Relaxed crystal structures

SrCaRuH6 (F-43m), relaxed in r2SCAN:
{"group": "F-43m", "cell": {"a": 7.4}, "sites": [["Sr", "4c", 0.25, 0.25, 0.25], ["Ca", "4d", 0.75, 0.75, 0.75], ["Ru", "4a", 0, 0, 0], ["H", "24f", 0.2311, 0, 0]]}

SrCaRuH6 (F-43m), relaxed in r2SCANh:
{"group": "F-43m", "cell": {"a": 7.395}, "sites": [["Sr", "4c", 0.25, 0.25, 0.25], ["Ca", "4d", 0.75, 0.75, 0.75], ["Ru", "4a", 0, 0, 0], ["H", "24f", 0.231, 0, 0]]}

Sr3CaRu2H12 (P-4m2), relaxed in r2SCAN:
{"group": "P-4m2", "cell": {"a": 5.301, "c": 7.494}, "sites": [["Ca", "1a", 0, 0, 0], ["Sr", "1b", 0.5, 0.5, 0], ["Sr", "1c", 0.5, 0.5, 0.5], ["Sr", "1d", 0, 0, 0.5], ["Ru", "2g", 0, 0.5, 0.244], ["H", "2g", 0, 0.5, 0.0165], ["H", "2g", 0, 0.5, 0.4738], ["H", "8l", 0.2253, 0.2682, 0.2438]]}

SrCa2RuH8 (P-3m1), relaxed in r2SCAN:
{"group": "P-3m1", "cell": {"a": 4.959, "c": 6.897}, "sites": [["Sr", "1a", 0, 0, 0], ["Ca", "2d", "1/3", "2/3", 0.361], ["Ru", "1b", 0, 0, 0.5], ["H", "2d", "1/3", "2/3", 0.0419], ["H", "6i", 0.1594, 0.8406, 0.6474]]}

Sr5CaRu3H18 (P3m1), relaxed in r2SCAN:
{"group": "P3m1", "cell": {"a": 5.324, "c": 13.035}, "sites": [["Ca", "1a", 0, 0, 0.2484], ["Sr", "1a", 0, 0, 0.7512], ["Sr", "1c", "2/3", "1/3", 0.5814], ["Sr", "1c", "2/3", "1/3", 0.0856], ["Sr", "1b", "1/3", "2/3", 0.9192], ["Sr", "1b", "1/3", "2/3", 0.4127], ["Ru", "1a", 0, 0, 0.005], ["Ru", "1c", "2/3", "1/3", 0.3291], ["Ru", "1b", "1/3", "2/3", 0.6664], ["H", "3d", 0.1505, 0.8495, 0.0817], ["H", "3d", 0.8489, 0.1511, 0.9279], ["H", "3d", 0.8201, 0.1799, 0.4038], ["H", "3d", 0.514, 0.486, 0.2547], ["H", "3d", 0.485, 0.515, 0.7427], ["H", "3d", 0.1817, 0.8183, 0.5902]]}

Sr5CaRu3H18 (I-4m2), relaxed in r2SCAN:
{"group": "I-4m2", "cell": {"a": 5.323, "c": 22.581}, "sites": [["Ca", "2a", 0, 0, 0], ["Sr", "2b", 0, 0, 0.5], ["Sr", "4e", 0, 0, 0.1653], ["Sr", "4e", 0, 0, 0.334], ["Ru", "4f", 0, 0.5, 0.0808], ["Ru", "2d", 0, 0.5, 0.75], ["H", "4f", 0, 0.5, 0.0053], ["H", "4f", 0, 0.5, 0.157], ["H", "4f", 0, 0.5, 0.674], ["H", "16j", 0.2246, 0.2692, 0.0808], ["H", "8h", 0.2722, 0.7722, 0.25]]}

Sr5CaRu3H18 (Imm2), relaxed in r2SCAN:
{"group": "Imm2", "cell": {"a": 5.324, "b": 15.968, "c": 7.528}, "sites": [["Ca", "2a", 0, 0, -0.0025], ["Sr", "4d", 0, 0.3335, 0.0006], ["Sr", "2a", 0, 0, 0.4973], ["Sr", "4d", 0, 0.3344, 0.5009], ["Ru", "2b", 0, 0.5, 0.7426], ["Ru", "4d", 0, 0.1639, 0.7538], ["H", "2b", 0, 0.5, 0.516], ["H", "2b", 0, 0.5, 0.9712], ["H", "8e", 0.2307, 0.4251, 0.7427], ["H", "4d", 0, 0.1631, 0.9811], ["H", "4d", 0, 0.1651, 0.5255], ["H", "8e", 0.2258, 0.0877, 0.7545], ["H", "8e", 0.2267, 0.2405, 0.7529]]}
